Relaxed point defects in LuNb3O6 (P6322)

Each is one defect in a periodic cell, named by the atoms that it adds and removes. Nearby atoms may have rearranged, and its site needn't be the most stable one. Unless it was free, the lattice is the bulk crystal's, which may come from another functional.

One interstitial He atom (HeLu2Nb6O12), relaxed in r2SCAN with the lattice free:
21
Lattice="2.5296 4.3814 0 2.5296 -4.3814 0 0 0 -11.4014" pbc="T T T"
Nb 1.706 -2.953 -11.383
Nb 1.688 -0.024 -11.383
Nb 1.704 2.909 -11.383
O 3.376 -2.887 -10.077
O 0.91 -1.503 -10.077
O 3.342 -0.059 -10.077
Lu 2.543 -1.483 -8.512
He 0.013 -0.023 -8.512
O 1.709 -2.887 -6.948
O 4.175 -1.503 -6.948
O 1.744 -0.059 -6.948
Nb 0.851 -1.473 -5.642
Nb 3.398 -0.024 -5.642
Nb 0.849 1.428 -5.642
O 1.723 0.008 -4.336
O 4.19 1.442 -4.336
O 1.715 2.862 -4.336
Lu 2.543 1.438 -2.812
O 3.363 0.008 -1.287
O 0.895 1.442 -1.287
O 3.37 2.862 -1.287
